Relaxed structures: Fm-3m Al(110) on R-3m SrCN2(01-12)

6 cells of Al(110) on 3 of SrCN2(01-12), with [1-11] along [20-2-1]; the film is strained by −0.6% and −1.6% in the plane and +1.4% along its normal. The learned potential PET-MAD placed the film on the substrate, for up to three pairs of terminations. DFT then relaxed up to 6 Å on each side of the interface, with the rest of the substrate held and the rest of the film rigid, and the same atoms of each slab alone.

The interface (Al54C18N36Sr18), relaxed in r2SCAN+rVV10:
126
Lattice="3.9522 5.533 0 -7.9044 5.533 0 0 0 43.2" pbc="T T F"
N 0.002 2.302 6.511
N -3.95 7.835 6.511
N 0.002 7.835 6.511
C 0.003 1.136 6.864
Sr -1.973 3.843 6.908
Sr 1.979 3.843 6.908
C -3.95 6.669 6.864
C 0.003 6.669 6.864
Sr -1.973 9.376 6.908
N -3.949 5.491 7.247
N 0.003 5.491 7.247
N -3.949 11.024 7.247
N -1.977 3.756 9.472
N 1.975 3.756 9.472
N -1.977 9.289 9.472
C -1.977 2.625 9.947
Sr -3.952 5.396 9.908
Sr 0.001 5.396 9.908
C -5.929 8.158 9.947
C -1.977 8.158 9.947
Sr -3.952 10.929 9.908
N -1.977 1.496 10.427
N -5.929 7.029 10.427
N -1.977 7.029 10.427
N -3.952 5.188 12.541
N 0 5.188 12.541
N -3.952 10.721 12.541
C -3.952 4.065 13.049
C 0 4.065 13.049
Sr -5.928 6.832 13.049
Sr -1.976 6.832 13.049
Sr 1.976 6.832 13.049
C -3.952 9.598 13.049
N -3.952 2.942 13.557
N 0 2.942 13.557
N -3.952 8.475 13.557
N -5.928 6.599 15.659
N -1.976 6.599 15.659
N 1.976 6.599 15.659
Sr 0 2.71 16.167
C -5.928 5.476 16.167
C -1.976 5.476 16.167
C 1.976 5.476 16.167
Sr -3.952 8.243 16.167
Sr 0 8.243 16.167
N -5.928 4.354 16.675
N -1.976 4.354 16.675
N 1.976 4.354 16.675
N -0.01 2.517 18.783
N -3.963 8.004 18.8
N 0.016 8.059 18.779
C 0.011 1.38 19.249
Sr -1.97 9.677 19.249
Sr -1.981 4.196 19.277
Sr 1.963 4.159 19.294
C 0.007 6.933 19.276
C -3.983 6.911 19.369
N 0.036 0.24 19.713
N -0.013 5.809 19.771
N -3.999 5.814 19.93
N -2.046 9.436 21.834
N 1.992 3.862 21.926
N -1.873 4.127 21.85
C -1.91 2.899 21.997
N -1.957 1.689 22.108
Sr -0.029 0.145 22.299
Sr -0.027 5.769 22.426
C -2.199 8.395 22.438
Sr -3.94 5.392 22.543
C -5.855 8.329 22.504
N -5.811 7.228 23.091
N -2.331 7.35 23.099
Al -5.59 7.007 25.038
Al -2.62 7.695 25.038
Al -3.975 3.136 25.368
Al -1.399 4.058 25.367
Al 1.235 4.953 25.446
Al -0.188 0.404 25.53
Al -6.02 4.53 26.509
Al -3.498 5.606 26.479
Al -4.622 9.009 26.594
Al -0.802 6.405 26.677
Al -2.105 1.788 26.79
Al 0.564 2.683 26.773
Al -4.08 3.23 28.136
Al -5.364 6.798 28.139
Al -2.738 7.775 28.137
Al -0.087 0.331 28.21
Al -1.451 4.132 28.162
Al 1.222 4.985 28.195
Al -2.085 1.791 29.588
Al 0.548 2.693 29.593
Al -6.029 4.531 29.591
Al -3.398 5.478 29.589
Al -0.757 6.406 29.575
Al -4.715 9.123 29.584
Al -0.104 0.394 31.06
Al -4.056 3.16 31.06
Al -1.421 4.083 31.06
Al 1.214 5.005 31.06
Al -5.373 6.849 31.06
Al -2.738 7.771 31.06
Al -2.079 1.776 32.512
Al 0.556 2.698 32.512
Al -6.031 4.542 32.512
Al -3.396 5.465 32.512
Al -0.761 6.387 32.512
Al -4.713 9.153 32.512
Al -0.103 0.393 33.903
Al -4.055 3.159 33.903
Al -1.421 4.082 33.903
Al 1.214 5.004 33.903
Al -5.373 6.848 33.903
Al -2.738 7.77 33.903
Al -2.082 1.774 35.377
Al 0.552 2.697 35.377
Al -6.035 4.541 35.377
Al -3.4 5.463 35.377
Al -0.765 6.385 35.377
Al -4.717 9.152 35.377
Al -0.106 0.393 36.729
Al -4.058 3.159 36.729
Al -1.424 4.081 36.729
Al 1.211 5.003 36.729
Al -5.376 6.848 36.729
Al -2.741 7.77 36.729

The strained slab of Fm-3m Al(110) alone (Al54), relaxed in r2SCAN+rVV10:
54
Lattice="3.9522 5.533 0 -7.9044 5.533 0 0 0 25.6" pbc="T T F"
Al -0.11 0.42 7.077
Al -4.061 3.186 7.078
Al -1.427 4.108 7.077
Al 1.208 5.03 7.077
Al -5.379 6.875 7.077
Al -2.744 7.797 7.078
Al -2.085 1.803 8.441
Al 0.55 2.725 8.44
Al -6.038 4.57 8.44
Al -3.403 5.492 8.44
Al -0.768 6.414 8.441
Al -4.72 9.181 8.44
Al -0.11 0.42 9.909
Al -4.062 3.187 9.909
Al -1.427 4.108 9.909
Al 1.208 5.031 9.91
Al -5.379 6.875 9.909
Al -2.744 7.797 9.909
Al -2.085 1.803 11.324
Al 0.549 2.725 11.324
Al -6.038 4.57 11.324
Al -3.403 5.492 11.323
Al -0.768 6.414 11.324
Al -4.72 9.181 11.324
Al -0.109 0.42 12.794
Al -4.061 3.187 12.794
Al -1.427 4.109 12.794
Al 1.208 5.031 12.794
Al -5.379 6.876 12.794
Al -2.744 7.798 12.794
Al -2.084 1.802 14.246
Al 0.55 2.724 14.246
Al -6.037 4.569 14.246
Al -3.402 5.491 14.246
Al -0.767 6.413 14.246
Al -4.719 9.18 14.246
Al -0.109 0.419 15.638
Al -4.061 3.186 15.638
Al -1.426 4.108 15.638
Al 1.208 5.03 15.638
Al -5.379 6.874 15.638
Al -2.744 7.797 15.638
Al -2.088 1.801 17.112
Al 0.547 2.723 17.112
Al -6.04 4.567 17.112
Al -3.405 5.489 17.112
Al -0.771 6.412 17.112
Al -4.723 9.178 17.112
Al -0.112 0.419 18.463
Al -4.064 3.185 18.463
Al -1.429 4.108 18.463
Al 1.206 5.03 18.463
Al -5.381 6.874 18.463
Al -2.747 7.796 18.463
